Relaxed structures: Fm-3m NaBr(100) on Pnma Sr2Si(001)

7 cells of NaBr(100) on 3 of Sr2Si(001), with [01-3] along [1-10]; the film is strained by +3.9% and −1.5% in the plane and −0.3% along its normal. The learned potential PET-MAD placed the film on the substrate, for up to three pairs of terminations. DFT then relaxed up to 6 Å on each side of the interface, with the rest of the substrate held and the rest of the film rigid, and the same atoms of each slab alone.

The interface (49 Br, 49 Na, 30 Si and 60 Sr atoms), relaxed in r2SCAN+rVV10:
188
Lattice="5.1204 8.0908 0 -10.2409 8.0908 0 0 0 56" pbc="T T F"
Sr -1.279 3.73 6.614
Sr -6.4 11.821 6.614
Sr -1.279 11.821 6.614
Sr -3.848 7.057 7.246
Sr 1.273 7.057 7.246
Sr -3.848 15.148 7.246
Si 1.279 2.076 7.394
Si -3.842 10.166 7.394
Si 1.279 10.166 7.394
Sr -1.282 1.156 8.982
Si -6.407 6.065 9.035
Si -1.286 6.065 9.035
Si 3.834 6.065 9.035
Sr -6.403 9.247 8.982
Sr -1.282 9.247 8.982
Sr -3.842 4.011 9.826
Sr 1.278 4.011 9.826
Sr -3.842 12.102 9.826
Sr -8.957 8.001 11.278
Sr -3.837 8.001 11.278
Sr 1.283 8.001 11.278
Si -1.28 2.051 11.986
Si -6.401 10.142 11.986
Si -1.28 10.142 11.986
Sr -6.401 5.275 12.223
Sr -1.28 5.275 12.223
Sr -6.401 13.366 12.223
Sr 1.28 2.816 13.712
Sr -3.84 10.907 13.712
Sr 1.28 10.907 13.712
Si -3.84 6.04 13.949
Si 1.28 6.04 13.949
Si -3.84 14.13 13.949
Sr -6.401 8.246 14.644
Sr -1.28 8.246 14.644
Sr 3.84 8.246 14.644
Sr -1.28 4.2 16.071
Sr -6.401 12.291 16.071
Sr -1.28 12.291 16.071
Si -8.961 10.085 16.766
Si -3.84 10.085 16.766
Si 1.28 10.085 16.766
Sr -3.84 6.861 17.003
Sr 1.28 6.861 17.003
Sr -3.84 14.952 17.003
Sr -1.28 1.229 18.492
Sr -6.401 9.32 18.492
Sr -1.28 9.32 18.492
Si -6.401 6.096 18.729
Si -1.28 6.096 18.729
Si 3.84 6.096 18.729
Sr -3.84 3.891 19.424
Sr 1.28 3.891 19.424
Sr -3.84 11.981 19.424
Sr -8.961 7.936 20.851
Sr -3.84 7.936 20.851
Sr 1.28 7.936 20.851
Si -1.28 2.051 21.546
Si -6.401 10.142 21.546
Si -1.28 10.142 21.546
Sr -6.401 5.275 21.783
Sr -1.28 5.275 21.783
Sr -6.401 13.366 21.783
Sr 1.28 2.816 23.272
Sr -3.84 10.907 23.272
Sr 1.28 10.907 23.272
Si -3.84 6.04 23.509
Si 1.28 6.04 23.509
Si -3.84 14.13 23.509
Sr -6.402 8.205 24.217
Sr -1.268 8.238 24.192
Sr 3.835 8.195 24.185
Sr -1.296 4.147 25.605
Sr -6.353 12.233 25.641
Sr -1.274 12.221 25.616
Si -8.922 10.118 26.395
Si -3.787 10.143 26.431
Si 1.247 10.118 26.406
Sr -3.796 6.98 26.511
Sr 1.264 6.958 26.53
Sr -3.841 15.079 26.526
Si -6.374 6.053 28.046
Si 3.826 6.049 28.13
Sr -1.3 1.168 28.157
Si -1.284 5.949 28.179
Sr -6.309 9.169 28.237
Sr -1.25 9.158 28.305
Sr 1.36 4.226 28.699
Sr -3.844 4.328 28.784
Sr -3.745 12.436 28.83
Na 2.915 6.881 30.987
Na -6.571 6.135 31.056
Br -2.288 10.85 31.187
Br -1.616 1.862 31.272
Na -1.011 5.093 31.279
Na -3.071 7.986 31.538
Br -5.987 8.998 31.494
Br 1.78 4.022 31.747
Br -0.042 7.753 31.716
Na -9.007 9.151 31.727
Br -4.337 14.354 31.747
Br -3.907 5.144 31.817
Na -5.608 11.807 31.907
Na 0.627 10.414 31.967
Br 2.832 7.032 34.534
Br -3.077 8.216 34.52
Na -1.594 1.819 34.576
Br -0.929 4.711 34.563
Br -6.704 5.866 34.574
Na -0.105 7.569 34.598
Na -6.003 8.725 34.586
Br -8.925 9.338 34.599
Na -2.343 11.102 34.566
Na -4.501 14.525 34.636
Na 1.969 4.193 34.66
Na -3.811 5.319 34.693
Br 0.585 10.494 34.715
Br -5.285 11.617 34.666
Br -1.609 1.828 37.549
Br 2.049 4.139 37.549
Na -0.877 4.717 37.549
Br -3.803 5.295 37.549
Na -6.729 5.873 37.549
Na 2.78 7.029 37.549
Br -0.146 7.607 37.549
Na -3.072 8.185 37.549
Br -5.998 8.763 37.549
Na -8.924 9.341 37.549
Na 0.586 10.496 37.549
Br -2.34 11.074 37.549
Na -5.266 11.652 37.549
Br -4.535 14.542 37.549
Na -1.609 1.828 40.486
Na 2.049 4.139 40.486
Br -0.877 4.717 40.486
Na -3.803 5.295 40.486
Br -6.729 5.873 40.486
Br 2.78 7.029 40.486
Na -0.146 7.607 40.486
Br -3.072 8.185 40.486
Na -5.998 8.763 40.486
Br -8.924 9.341 40.486
Br 0.586 10.496 40.486
Na -2.34 11.074 40.486
Br -5.266 11.652 40.486
Na -4.535 14.542 40.486
Br -1.609 1.828 43.423
Br 2.049 4.139 43.423
Na -0.877 4.717 43.423
Br -3.803 5.295 43.423
Na -6.729 5.873 43.423
Na 2.78 7.029 43.423
Br -0.146 7.607 43.423
Na -3.072 8.185 43.423
Br -5.998 8.763 43.423
Na -8.924 9.341 43.423
Na 0.586 10.496 43.423
Br -2.34 11.074 43.423
Na -5.266 11.652 43.423
Br -4.535 14.542 43.423
Br -0.875 4.714 46.344
Br -6.727 5.87 46.344
Br 2.782 7.026 46.344
Br -3.07 8.182 46.344
Br -8.922 9.338 46.344
Br 0.588 10.493 46.344
Br -5.264 11.649 46.344
Na -1.596 1.832 46.382
Na 2.062 4.143 46.382
Na -3.79 5.299 46.382
Na -0.133 7.611 46.382
Na -5.985 8.767 46.382
Na -2.327 11.078 46.382
Na -4.522 14.546 46.382
Na -0.87 4.716 49.231
Na -6.722 5.871 49.231
Na 2.788 7.027 49.231
Na -3.064 8.183 49.231
Na -8.916 9.339 49.231
Na 0.593 10.495 49.231
Na -5.259 11.651 49.231
Br -1.603 1.823 49.358
Br 2.054 4.135 49.358
Br -3.797 5.29 49.358
Br -0.14 7.602 49.358
Br -5.992 8.758 49.358
Br -2.334 11.069 49.358
Br -4.529 14.537 49.358

The strained slab of Fm-3m NaBr(100) alone (49 Br and 49 Na atoms), relaxed in r2SCAN+rVV10:
98
Lattice="5.1204 8.0908 0 -10.2409 8.0908 0 0 0 32" pbc="T T F"
Br -1.585 1.847 7.132
Br 2.072 4.16 7.133
Br -3.776 5.315 7.131
Br -0.121 7.627 7.131
Br -5.973 8.783 7.132
Br -2.316 11.094 7.133
Br -4.51 14.563 7.133
Na -0.851 4.74 7.26
Na -6.703 5.897 7.263
Na 2.808 7.052 7.263
Na -3.044 8.21 7.261
Na -8.892 9.364 7.26
Na 0.616 10.519 7.262
Na -5.238 11.677 7.26
Na -1.585 1.851 10.097
Na 2.077 4.165 10.098
Br -0.856 4.738 10.142
Na -3.779 5.317 10.097
Br -6.707 5.893 10.138
Br 2.801 7.051 10.141
Na -0.122 7.627 10.1
Br -3.052 8.204 10.14
Na -5.976 8.784 10.098
Br -8.903 9.361 10.14
Br 0.607 10.516 10.139
Na -2.317 11.094 10.098
Br -5.246 11.674 10.137
Na -4.507 14.563 10.098
Br -1.594 1.853 13.06
Br 2.064 4.164 13.06
Na -0.862 4.742 13.06
Br -3.788 5.32 13.06
Na -6.714 5.898 13.06
Na 2.795 7.054 13.06
Br -0.131 7.632 13.06
Na -3.057 8.21 13.06
Br -5.983 8.787 13.06
Na -8.909 9.365 13.06
Na 0.601 10.521 13.06
Br -2.325 11.099 13.06
Na -5.251 11.677 13.06
Br -4.52 14.566 13.06
Na -1.594 1.853 15.998
Na 2.064 4.164 15.998
Br -0.862 4.742 15.998
Na -3.788 5.32 15.998
Br -6.714 5.898 15.998
Br 2.795 7.054 15.998
Na -0.131 7.632 15.998
Br -3.057 8.21 15.998
Na -5.983 8.787 15.998
Br -8.909 9.365 15.998
Br 0.601 10.521 15.998
Na -2.325 11.099 15.998
Br -5.251 11.677 15.998
Na -4.52 14.566 15.998
Br -1.594 1.853 18.935
Br 2.064 4.164 18.935
Na -0.862 4.742 18.935
Br -3.788 5.32 18.935
Na -6.714 5.898 18.935
Na 2.795 7.054 18.935
Br -0.131 7.632 18.935
Na -3.057 8.21 18.935
Br -5.983 8.787 18.935
Na -8.909 9.365 18.935
Na 0.601 10.521 18.935
Br -2.325 11.099 18.935
Na -5.251 11.677 18.935
Br -4.52 14.566 18.935
Na -1.581 1.857 21.893
Na 2.077 4.168 21.893
Br -0.86 4.739 21.856
Na -3.775 5.324 21.893
Br -6.712 5.895 21.856
Br 2.797 7.051 21.856
Na -0.118 7.636 21.893
Br -3.055 8.206 21.856
Na -5.97 8.792 21.893
Br -8.907 9.362 21.856
Br 0.603 10.518 21.856
Na -2.312 11.103 21.893
Br -5.249 11.674 21.856
Na -4.506 14.571 21.893
Na -0.855 4.74 24.742
Na -6.707 5.896 24.742
Na 2.803 7.052 24.742
Na -3.049 8.208 24.742
Na -8.901 9.364 24.742
Na 0.608 10.52 24.742
Na -5.244 11.675 24.742
Br -1.588 1.848 24.869
Br 2.07 4.159 24.869
Br -3.782 5.315 24.869
Br -0.125 7.627 24.869
Br -5.977 8.783 24.869
Br -2.319 11.094 24.869
Br -4.514 14.562 24.869
